Relaxed structures: Fm-3m LiBr(110) on I4/mmm Dy2O2Te(103)

3 cells of LiBr(110) on 2 of Dy2O2Te(103), with [1-10] along [010]; the film is strained by +4.3% and +1.3% in the plane and −1.4% along its normal. The learned potential PET-MAD placed the film on the substrate, for up to three pairs of terminations. DFT then relaxed up to 6 Å on each side of the interface, with the rest of the substrate held and the rest of the film rigid, and the same atoms of each slab alone.

The interface (30 Br, 32 Dy, 30 Li, 32 O and 16 Te atoms), relaxed in r2SCAN+rVV10:
140
Lattice="3.8985 0 0 0 17.0228 0 0 0 53.76" pbc="T T F"
O 1.951 6.576 6.58
O 0.001 15.087 6.58
Te 3.891 1.752 7.241
Te 1.942 10.263 7.241
Dy 3.896 7.363 7.297
Dy 1.946 15.874 7.297
Dy 1.947 4.472 7.363
Dy 3.897 12.984 7.363
O 3.898 5.288 8.022
O 1.948 13.799 8.022
O 1.949 4.005 9.481
O 0 12.516 9.481
Dy 1.948 1.834 10.044
Dy 3.897 10.346 10.044
Te 1.951 7.575 10.084
Te 0.002 16.087 10.084
Dy 3.897 4.767 10.226
Dy 1.948 13.278 10.226
O 0 2.636 10.834
O 1.949 11.148 10.834
O 1.949 1.295 12.235
O 0 9.806 12.235
Te 1.949 4.881 12.944
Dy 0 7.679 12.906
Te 0 13.392 12.944
Dy 1.949 16.19 12.906
Dy 0 2.084 12.981
Dy 1.949 10.595 12.981
O 1.949 8.467 13.652
O 0 16.979 13.652
O 0 7.128 15.068
O 1.949 15.639 15.068
Dy 0 5 15.739
Dy 1.949 13.511 15.739
Te 1.949 2.203 15.776
Dy 1.949 7.917 15.814
Te 0 10.714 15.776
Dy 0 16.428 15.814
O 1.949 5.789 16.484
O 0 14.3 16.484
O 0 4.449 17.901
O 1.949 12.961 17.901
Dy 0 2.321 18.571
Dy 1.949 5.238 18.646
Te 0 8.036 18.609
Dy 1.949 10.833 18.571
Dy 0 13.749 18.646
Te 1.949 16.547 18.609
O 1.949 3.11 19.317
O 0 11.621 19.317
O 0 1.771 20.733
O 1.949 10.282 20.733
Te 0 5.357 21.442
Dy 1.949 8.154 21.404
Te 1.949 13.868 21.442
Dy 0 16.666 21.404
Dy 1.949 2.559 21.479
Dy 0 11.071 21.479
O 1.949 0.432 22.15
O 0 8.943 22.15
O 3.896 16.081 23.543
O 1.949 7.598 23.561
Te 3.896 2.704 24.228
Dy 1.951 5.47 24.181
Dy 3.891 13.97 24.243
Dy 3.897 8.379 24.344
Dy 1.946 16.874 24.32
Te 1.922 11.171 24.354
O 0.002 6.222 24.941
O 1.942 14.746 24.978
O 1.952 4.848 26.375
O 3.886 13.464 26.43
Dy 1.951 2.705 26.921
Te 0.006 0.066 26.992
Dy 0.003 5.625 27.071
Te 1.957 8.411 27.121
Dy 3.886 11.399 27.159
Dy 1.937 14.327 27.15
O 0.002 3.437 27.786
O 1.934 12.177 27.895
Br 3.842 14.495 29.637
Li 3.889 3.228 29.652
Li 2.765 8.172 29.744
Li 1.968 12.386 29.761
Br 3.894 5.811 29.988
Br 3.872 10.5 30.137
Br 1.939 2.529 31.139
Li 2.032 15.509 31.705
Li 1.945 5.135 31.852
Br 1.941 7.842 32.162
Li 1.911 10.42 32.161
Br 1.912 13.053 32.265
Br 0.017 16.368 33.463
Li 3.887 2.047 33.711
Br 3.886 4.77 33.774
Li 3.877 7.707 33.886
Li 3.867 13.065 33.911
Br 3.875 10.436 34.003
Br 1.93 1.98 35.75
Li 1.93 4.818 35.75
Br 1.93 7.655 35.75
Li 1.93 10.492 35.75
Br 1.93 13.329 35.75
Li 1.93 16.166 35.75
Li 3.879 1.98 37.648
Br 3.879 4.818 37.648
Li 3.879 7.655 37.648
Br 3.879 10.492 37.648
Li 3.879 13.329 37.648
Br 3.879 16.166 37.648
Br 1.93 1.98 39.546
Li 1.93 4.818 39.546
Br 1.93 7.655 39.546
Li 1.93 10.492 39.546
Br 1.93 13.329 39.546
Li 1.93 16.166 39.546
Li 3.879 1.98 41.444
Br 3.879 4.818 41.444
Li 3.879 7.655 41.444
Br 3.879 10.492 41.444
Li 3.879 13.329 41.444
Br 3.879 16.166 41.444
Li 1.93 4.825 43.241
Li 1.93 10.499 43.241
Li 1.93 16.174 43.241
Br 1.928 1.978 43.319
Br 1.928 7.652 43.319
Br 1.928 13.327 43.319
Br 3.883 4.817 45.193
Br 3.883 10.491 45.193
Br 3.883 16.165 45.193
Li 3.891 1.989 45.405
Li 3.891 7.664 45.405
Li 3.891 13.338 45.405
Li 1.934 4.829 46.776
Li 1.934 10.503 46.776
Li 1.934 16.178 46.776
Br 1.94 1.976 47.126
Br 1.94 7.65 47.126
Br 1.94 13.325 47.126

The strained slab of Fm-3m LiBr(110) alone (30 Br and 30 Li atoms), relaxed in r2SCAN+rVV10:
60
Lattice="3.8985 0 0 0 17.0228 0 0 0 30.24" pbc="T T F"
Br 3.879 4.714 6.602
Br 3.865 10.226 6.574
Br 3.883 16.277 6.625
Li 3.877 2.188 7.008
Li 3.871 7.767 6.989
Li 3.874 13.854 7.052
Li 1.917 10.382 8.233
Li 1.932 4.803 8.33
Li 1.936 16.27 8.44
Br 1.924 13.252 8.466
Br 1.926 1.955 8.585
Br 1.923 7.511 8.574
Br 3.878 4.746 10.435
Br 3.88 10.448 10.403
Br 3.873 16.113 10.402
Li 3.882 1.967 10.508
Li 3.882 7.528 10.489
Li 3.889 13.129 10.485
Br 1.933 1.921 12.291
Li 1.933 4.758 12.291
Br 1.933 7.595 12.291
Li 1.933 10.432 12.291
Br 1.933 13.269 12.291
Li 1.933 16.106 12.291
Li 3.883 1.921 14.189
Br 3.883 4.758 14.189
Li 3.883 7.595 14.189
Br 3.883 10.432 14.189
Li 3.883 13.269 14.189
Br 3.883 16.106 14.189
Br 1.933 1.921 16.087
Li 1.933 4.758 16.087
Br 1.933 7.595 16.087
Li 1.933 10.432 16.087
Br 1.933 13.269 16.087
Li 1.933 16.106 16.087
Li 3.883 1.921 17.984
Br 3.883 4.758 17.984
Li 3.883 7.595 17.984
Br 3.883 10.432 17.984
Li 3.883 13.269 17.984
Br 3.883 16.106 17.984
Li 1.934 4.765 19.782
Li 1.934 10.44 19.782
Li 1.934 16.114 19.782
Br 1.931 1.918 19.859
Br 1.931 7.593 19.859
Br 1.931 13.267 19.859
Br 3.887 4.757 21.734
Br 3.887 10.431 21.734
Br 3.887 16.105 21.734
Li 3.895 1.929 21.946
Li 3.895 7.604 21.946
Li 3.895 13.278 21.946
Li 1.938 4.769 23.316
Li 1.938 10.444 23.316
Li 1.938 16.118 23.316
Br 1.944 1.916 23.666
Br 1.944 7.59 23.666
Br 1.944 13.265 23.666
